Relaxed surfaces of La (P4132)

Miller indices refer to the conventional cell with roughly a = 9.0 Å. A slab's termination, or an adsorbate's site, needn't be the most stable one. Unless it was free, the lattice is the bulk crystal's, which may come from another functional.

A (221) slab (La80, net moment 5.4 μB), relaxed in r2SCAN+rVV10 with the first 35 atoms held:
80
Lattice="12.7107 0 0 6.3554 19.0661 0 0 0 26.9965" pbc="T T F"
La 6.904 1.078 11.74
La 18.026 16.033 11.972
La 3.178 2.018 12.159
La 2.629 5.681 12.204
La 14.3 12.017 12.177
La 4.137 9.113 12.314
La 10.573 11.103 12.436
La 12.711 2.858 12.456
La 6.355 6.675 12.469
La 8.436 14.3 12.462
La 10.573 17.496 12.489
La 10.492 0.42 12.611
La 8.985 3.852 12.721
La 14.3 16.582 12.748
La 9.533 7.515 12.766
La 5.315 12.566 12.953
La 13.259 8.455 13.185
La 5.396 3.817 13.812
La 7.452 18.536 13.96
La 11.752 14.19 14.109
La 6.904 9.552 14.736
La 11.67 5.441 14.968
La 7.944 1.425 15.173
La 15.888 10.492 15.155
La 15.34 14.155 15.2
La 16.847 17.587 15.31
La 4.218 0.511 15.432
La 2.081 3.707 15.458
La 4.218 6.904 15.485
La 12.711 11.332 15.452
La 6.355 15.149 15.465
La 10.492 8.894 15.607
La 7.944 5.99 15.744
La 8.985 12.326 15.717
La 9.533 15.989 15.762
La 11.545 5.654 8.104
La 18.144 16.451 8.162
La 7.805 1.772 8.662
La 1.765 3.894 9.136
La 9.406 12.437 9.077
La 4.25 0.779 9.196
La 5.524 7.634 9.21
La 3.974 11.017 9.289
La 13.254 11.333 9.32
La 12.821 17.302 9.402
La 11.126 2.317 9.463
La 10.344 8.832 9.468
La 8.888 16.203 9.459
La 14.255 7.996 9.607
La 8.491 5.408 9.708
La 6.302 13.587 9.779
La 15.356 14.417 9.77
La 15.981 18.016 9.806
La 5.234 4.102 10.075
La 7.052 18.875 10.437
La 11.69 14.292 10.874
La 11.911 5.765 11.089
La 7.335 10.179 11.127
La 11.895 2.016 15.695
La 13.254 16.897 16.212
La 13.631 7.959 16.984
La 5.328 12.59 17.123
La 5.348 3.357 17.265
La 9.012 3.664 17.801
La 6.745 17.522 17.816
La 11.809 14.271 18.013
La 7.705 9.889 18.125
La 14.685 12.327 18.139
La 7.15 0.375 18.183
La 2.011 1.598 18.29
La 12.442 4.186 18.253
La 16.23 15.734 18.337
La 4.144 9.036 18.39
La 10.576 0.453 18.474
La 3.133 5.602 18.569
La 6.66 6.61 18.596
La 11.354 10.687 18.59
La 8.311 14.212 18.616
La 10.237 17.408 18.563
La 10.129 7.19 18.679

A (310) slab (La80, net moment 6.8 μB), relaxed in r2SCAN+rVV10 with the first 34 atoms held:
80
Lattice="8.9878 0 0 0 28.4221 0 0 0 26.7145" pbc="T T F"
La 1.123 27.931 11.496
La 7.419 2.279 11.654
La 8.31 9.384 11.654
La 4.842 10.684 11.691
La 7.864 13.061 11.716
La 5.172 4.692 11.789
La 2.595 7.571 11.911
La 7.089 19.43 11.962
La 0.678 22.309 12.083
La 3.37 13.94 12.156
La 0.348 16.317 12.181
La 3.816 17.617 12.218
La 2.925 24.722 12.218
La 5.617 27.492 12.376
La 1.899 3.088 12.672
La 4.146 21.291 12.892
La 6.063 7.534 13.21
La 1.569 10.94 13.504
La 8.64 25.605 13.822
La 6.393 15.387 14.042
La 1.123 19.405 14.338
La 8.31 0.858 14.497
La 4.842 2.157 14.533
La 7.419 22.174 14.497
La 7.864 4.534 14.558
La 5.172 24.588 14.631
La 7.089 10.904 14.804
La 2.595 27.466 14.753
La 0.678 13.782 14.926
La 3.37 5.414 14.998
La 0.348 7.791 15.024
La 3.816 9.09 15.06
La 2.925 16.196 15.06
La 5.617 18.965 15.218
La 8.358 17.968 8.395
La 6.676 4.433 8.626
La 8.612 14.19 8.554
La 1.983 27.495 8.578
La 0.608 7.829 8.785
La 7.54 10.857 8.903
La 4.693 18.935 8.911
La 5.094 13.618 9.127
La 0.816 2.312 9.162
La 4.668 25.477 9.166
La 7.461 27.85 9.224
La 7.165 21.673 9.327
La 3.145 5.008 9.445
La 5.504 7.74 9.424
La 2.387 15.896 9.355
La 0.47 24.742 9.492
La 1.954 11.56 9.727
La 3.454 21.857 9.759
La 4.306 1.469 9.861
La 6.573 16.393 10.356
La 1.261 19.393 10.405
La 8.78 5.513 11.207
La 6.57 24.161 11.466
La 2.076 22.735 15.249
La 4.286 12.962 15.507
La 5.755 27.503 16.309
La 2.079 2.082 16.359
La 8.8 17.006 16.854
La 6.448 6.914 16.987
La 7.948 25.039 16.955
La 4.964 22.154 17.222
La 1.01 10.735 17.29
La 7.639 13.466 17.269
La 6.881 2.579 17.359
La 2.672 25.223 17.388
La 2.967 19.047 17.491
La 0.174 21.419 17.548
La 0.601 4.857 17.587
La 5.31 16.162 17.553
La 3.046 7.618 17.812
La 0.199 27.962 17.803
La 5.102 10.645 17.929
La 2.182 14.042 18.089
La 6.477 19.402 18.136
La 4.118 4.284 18.161
La 3.864 0.507 18.319

A (311) slab (La80, net moment 6.8 μB), relaxed in r2SCAN+rVV10 with the first 35 atoms held:
80
Lattice="12.7107 0 0 6.3554 21.0784 0 0 0 26.0664" pbc="T T F"
La 4.218 2.561 10.955
La 15.888 15.131 11.348
La 7.944 3.388 11.423
La 8.985 6.838 11.423
La 5.315 12.108 11.423
La 6.904 20.913 11.472
La 11.752 9.292 11.616
La 10.492 19.831 11.616
La 13.808 18.204 11.891
La 5.396 6.038 12.166
La 10.492 16.577 12.166
La 6.904 15.495 12.31
La 9.533 0.198 12.434
La 11.67 3.222 12.359
La 2.629 8.492 12.359
La 14.3 11.942 12.359
La 10.573 12.769 12.827
La 6.355 0.578 13.24
La 2.081 4.791 13.246
La 6.355 9.003 13.252
La 16.929 17.89 13.665
La 2.629 1.089 14.133
La 11.67 6.359 14.133
La 9.533 9.383 14.058
La 7.944 18.717 14.133
La 13.259 15.164 14.181
La 5.396 3.543 14.326
La 16.847 14.082 14.326
La 7.452 12.455 14.601
La 11.752 0.289 14.875
La 4.137 10.828 14.875
La 13.259 9.746 15.02
La 8.985 2.743 15.069
La 7.944 6.193 15.069
La 11.67 18.552 15.069
La 6.501 20.086 7.984
La 10.342 8.164 8.4
La 5.977 12.466 8.499
La 5.613 15.829 8.647
La 14.381 16.86 8.561
La 10.803 17.766 8.627
La 3.418 0.029 8.778
La 15.385 12.732 8.816
La 14.38 9.148 8.903
La 10.4 4.643 9.007
La 7.198 5.957 9
La 1.044 2.57 9.387
La 11.855 11.543 9.359
La 13.376 20.737 9.476
La 3.369 6.004 9.576
La 5.283 8.985 9.565
La 10.444 1.152 9.656
La 8.843 14.24 9.735
La 16.972 18.595 10.246
La 7.797 17.918 10.426
La 12.847 6.231 10.486
La 8.438 10.53 10.559
La 12.584 14.495 10.581
La 9.671 15.552 15.38
La 12.626 3.311 15.714
La 4.524 7.027 15.715
La 6.366 15.995 15.867
La 14.735 20.049 15.993
La 10.518 12.372 16.467
La 13.916 6.573 16.584
La 15.492 16.336 16.694
La 5.066 0.536 16.845
La 14.219 12.893 16.751
La 3.25 3.633 16.904
La 6.848 9.332 16.874
La 10.973 8.61 17.078
La 17.986 18.975 17.101
La 8.826 18.517 17.399
La 6.979 3.635 17.51
La 10.348 5.136 17.483
La 12.078 15.808 17.495
La 1.439 0.623 17.644
La 5.235 12.824 17.59
La 3.01 9.697 17.779
La 10.192 1.447 17.969
